Relaxed crystal structures

CaMgSn (F-43m), relaxed in r2SCAN:
{"group": "F-43m", "cell": {"a": 6.983}, "sites": [["Ca", "4b", 0.5, 0.5, 0.5], ["Mg", "4c", 0.25, 0.25, 0.25], ["Sn", "4a", 0, 0, 0]]}
